Relaxed crystal structures

CeCI (C2/m), relaxed in r2SCAN+rVV10:
{"group": "C2/m", "cell": {"a": 7.536, "b": 3.981, "c": 10.834, "beta": 101.61}, "sites": [["Ce", "4i", 0.0982, 0, 0.3661], ["C", "4i", 0.4118, 0, 0.4733], ["I", "4i", 0.2921, 0, 0.839]]}

LaCI (C2/m), relaxed in HSE06+D3:
{"group": "C2/m", "cell": {"a": 7.483, "b": 4.116, "c": 10.614, "beta": 100.55}, "sites": [["La", "4i", 0.0917, 0, 0.358], ["C", "4i", 0.4157, 0, 0.4698], ["I", "4i", 0.2981, 0, 0.8482]]}

Hf4C3Br2 (P-3m1), relaxed in r2SCAN+rVV10:
{"group": "P-3m1", "cell": {"a": 3.377, "c": 14.766}, "sites": [["C", "1a", 0, 0, 0], ["Hf", "2d", "1/3", "2/3", 0.0845], ["C", "2d", "2/3", "1/3", 0.1833], ["Hf", "2c", 0, 0, 0.2546], ["Br", "2d", "1/3", "2/3", 0.3882]]}

Ta4C3Sb2 (P-3m1), relaxed in r2SCAN+rVV10:
{"group": "P-3m1", "cell": {"a": 3.177, "c": 16.12}, "sites": [["C", "1a", 0, 0, 0], ["Ta", "2d", "1/3", "2/3", 0.0817], ["C", "2d", "2/3", "1/3", 0.1595], ["Ta", "2c", 0, 0, 0.2315], ["Sb", "2d", "1/3", "2/3", 0.3785]]}

Ta4C3Sb2 (P-3m1), no spin, relaxed in r2SCAN+rVV10:
{"group": "P-3m1", "cell": {"a": 3.161, "c": 16.221}, "sites": [["C", "1a", 0, 0, 0], ["Ta", "2d", "1/3", "2/3", 0.0812], ["C", "2d", "2/3", "1/3", 0.1585], ["Ta", "2c", 0, 0, 0.2324], ["Sb", "2d", "2/3", "1/3", 0.3793]]}

Ta2CSb2 (P-3m1), no spin, relaxed in r2SCAN+rVV10:
{"group": "P-3m1", "cell": {"a": 3.237, "c": 10.515}, "sites": [["C", "1a", 0, 0, 0], ["Ta", "2d", "1/3", "2/3", 0.1089], ["Sb", "2d", "2/3", "1/3", 0.3285]]}

Ta5C3Sb (P-3m1), relaxed in r2SCAN+rVV10:
{"group": "P-3m1", "cell": {"a": 3.142, "c": 30.797}, "sites": [["Ta", "2d", "1/3", "2/3", 0.0389], ["C", "2c", 0, 0, 0.0782], ["Ta", "2d", "2/3", "1/3", 0.1208], ["C", "2d", "1/3", "2/3", 0.1632], ["Ta", "2c", 0, 0, 0.2021], ["Ta", "2d", "2/3", "1/3", 0.2812], ["C", "2d", "1/3", "2/3", 0.3204], ["Ta", "2c", 0, 0, 0.3601], ["Sb", "2d", "2/3", "1/3", 0.4366]]}

Ta5C3Sb (P-3m1), no spin, relaxed in r2SCAN+rVV10:
{"group": "P-3m1", "cell": {"a": 3.131, "c": 30.996}, "sites": [["Ta", "2d", "1/3", "2/3", 0.0391], ["C", "2c", 0, 0, 0.0792], ["Ta", "2d", "2/3", "1/3", 0.1193], ["Ta", "2d", "1/3", "2/3", 0.1973], ["C", "2c", 0, 0, 0.2367], ["Ta", "2d", "2/3", "1/3", 0.2791], ["C", "2d", "1/3", "2/3", 0.321], ["Ta", "2c", 0, 0, 0.3599], ["Sb", "2d", "2/3", "1/3", 0.4367]]}

Ta4NbC3Sb (P-3m1), relaxed in r2SCAN+rVV10:
{"group": "P-3m1", "cell": {"a": 3.143, "c": 30.886}, "sites": [["Ta", "2d", "1/3", "2/3", 0.0389], ["C", "2c", 0, 0, 0.0779], ["Ta", "2d", "2/3", "1/3", 0.1204], ["C", "2d", "1/3", "2/3", 0.1627], ["Ta", "2c", 0, 0, 0.2015], ["Ta", "2d", "2/3", "1/3", 0.2803], ["C", "2d", "1/3", "2/3", 0.319], ["Nb", "2c", 0, 0, 0.3593], ["Sb", "2d", "2/3", "1/3", 0.4365]]}

Hf2Ta3C3Br (P-3m1), relaxed in r2SCAN+rVV10:
{"group": "P-3m1", "cell": {"a": 3.216, "c": 29.684}, "sites": [["Ta", "2d", "1/3", "2/3", 0.0407], ["C", "2c", 0, 0, 0.0797], ["Hf", "2d", "2/3", "1/3", 0.1266], ["C", "2d", "1/3", "2/3", 0.1737], ["Ta", "2c", 0, 0, 0.2122], ["Ta", "2d", "2/3", "1/3", 0.2946], ["C", "2d", "1/3", "2/3", 0.3348], ["Hf", "2c", 0, 0, 0.3769], ["Br", "2d", "2/3", "1/3", 0.4439]]}

Ti3Ta6C7Br2 (P3m1), relaxed in r2SCAN+rVV10:
{"group": "P3m1", "cell": {"a": 3.161, "c": 26.869}, "sites": [["Br", "1a", 0, 0, 0.06], ["Ti", "1b", "1/3", "2/3", 0.1295], ["C", "1c", "2/3", "1/3", 0.1696], ["Ta", "1a", 0, 0, 0.2166], ["C", "1b", "1/3", "2/3", 0.2664], ["Ta", "1c", "2/3", "1/3", 0.3144], ["C", "1a", 0, 0, 0.3623], ["Ta", "1b", "1/3", "2/3", 0.4071], ["Ta", "1c", "2/3", "1/3", 0.4975], ["C", "1a", 0, 0, 0.542], ["Ta", "1b", "1/3", "2/3", 0.5903], ["C", "1c", "2/3", "1/3", 0.6377], ["Ti", "1a", 0, 0, 0.6848], ["C", "1b", "1/3", "2/3", 0.7295], ["Ta", "1c", "2/3", "1/3", 0.7778], ["C", "1a", 0, 0, 0.8258], ["Ti", "1b", "1/3", "2/3", 0.8653], ["Br", "1c", "2/3", "1/3", 0.935]]}

Ti3Ta6C7Br2 (P3m1), no spin, relaxed in r2SCAN+rVV10:
{"group": "P3m1", "cell": {"a": 3.169, "c": 26.777}, "sites": [["Br", "1a", 0, 0, 0.06], ["Ti", "1b", "1/3", "2/3", 0.1301], ["C", "1c", "2/3", "1/3", 0.1688], ["Ta", "1a", 0, 0, 0.2172], ["C", "1b", "1/3", "2/3", 0.2668], ["Ta", "1c", "2/3", "1/3", 0.3098], ["Ta", "1a", 0, 0, 0.3999], ["C", "1b", "1/3", "2/3", 0.4448], ["Ta", "1c", "2/3", "1/3", 0.4934], ["C", "1a", 0, 0, 0.5404], ["Ti", "1b", "1/3", "2/3", 0.5871], ["C", "1c", "2/3", "1/3", 0.6335], ["Ta", "1a", 0, 0, 0.6802], ["C", "1b", "1/3", "2/3", 0.7282], ["Ta", "1c", "2/3", "1/3", 0.7774], ["C", "1a", 0, 0, 0.825], ["Ti", "1b", "1/3", "2/3", 0.8648], ["Br", "1c", "2/3", "1/3", 0.9344]]}

Ti3Ta6C7Br2 (P3m1), relaxed in r2SCAN:
{"group": "P3m1", "cell": {"a": 3.168, "c": 27.196}, "sites": [["Br", "1a", 0, 0, 0.064], ["Ti", "1b", "1/3", "2/3", 0.1328], ["C", "1c", "2/3", "1/3", 0.1725], ["Ta", "1a", 0, 0, 0.2189], ["C", "1b", "1/3", "2/3", 0.2682], ["Ta", "1c", "2/3", "1/3", 0.3157], ["C", "1a", 0, 0, 0.3631], ["Ta", "1b", "1/3", "2/3", 0.4074], ["Ta", "1c", "2/3", "1/3", 0.497], ["C", "1a", 0, 0, 0.5409], ["Ta", "1b", "1/3", "2/3", 0.5887], ["C", "1c", "2/3", "1/3", 0.6356], ["Ti", "1a", 0, 0, 0.6823], ["C", "1b", "1/3", "2/3", 0.7265], ["Ta", "1c", "2/3", "1/3", 0.7743], ["C", "1a", 0, 0, 0.8218], ["Ti", "1b", "1/3", "2/3", 0.8608], ["Br", "1c", "2/3", "1/3", 0.9298]]}

Ti2Ta3C3Br (P-3m1), relaxed in r2SCAN:
{"group": "P-3m1", "cell": {"a": 3.156, "c": 29.144}, "sites": [["Ta", "2d", "1/3", "2/3", 0.0421], ["C", "2c", 0, 0, 0.0819], ["Ti", "2d", "2/3", "1/3", 0.1256], ["C", "2d", "1/3", "2/3", 0.1694], ["Ta", "2c", 0, 0, 0.209], ["Ta", "2d", "2/3", "1/3", 0.2935], ["C", "2d", "1/3", "2/3", 0.3353], ["Ti", "2c", 0, 0, 0.3737], ["Br", "2d", "2/3", "1/3", 0.437]]}

Ti2Ta3C3Br (P-3m1), relaxed in r2SCAN+rVV10:
{"group": "P-3m1", "cell": {"a": 3.149, "c": 28.784}, "sites": [["Ta", "2d", "1/3", "2/3", 0.0425], ["C", "2c", 0, 0, 0.0828], ["Ti", "2d", "2/3", "1/3", 0.1269], ["C", "2d", "1/3", "2/3", 0.1711], ["Ta", "2c", 0, 0, 0.2113], ["Ta", "2d", "2/3", "1/3", 0.2965], ["C", "2d", "1/3", "2/3", 0.3388], ["Ti", "2c", 0, 0, 0.3777], ["Br", "2d", "2/3", "1/3", 0.4417]]}

Hf4C3Br2 (R-3m), relaxed in r2SCAN+rVV10:
{"group": "R-3m", "cell": {"a": 3.377, "c": 44.211}, "sites": [["C", "3a", 0, 0, 0], ["Hf", "6c", 0, 0, 0.6949], ["C", "6c", 0, 0, 0.3945], ["Hf", "6c", 0, 0, 0.085], ["Br", "6c", 0, 0, 0.7963]]}

Hf4C3Br2 (P-3m1), relaxed in r2SCAN+rVV10:
{"group": "P-3m1", "cell": {"a": 3.338, "c": 15.028}, "sites": [["C", "1a", 0, 0, 0], ["Hf", "2d", "1/3", "2/3", 0.085], ["C", "2d", "2/3", "1/3", 0.1791], ["Hf", "2c", 0, 0, 0.2559], ["Br", "2d", "2/3", "1/3", 0.3889]]}
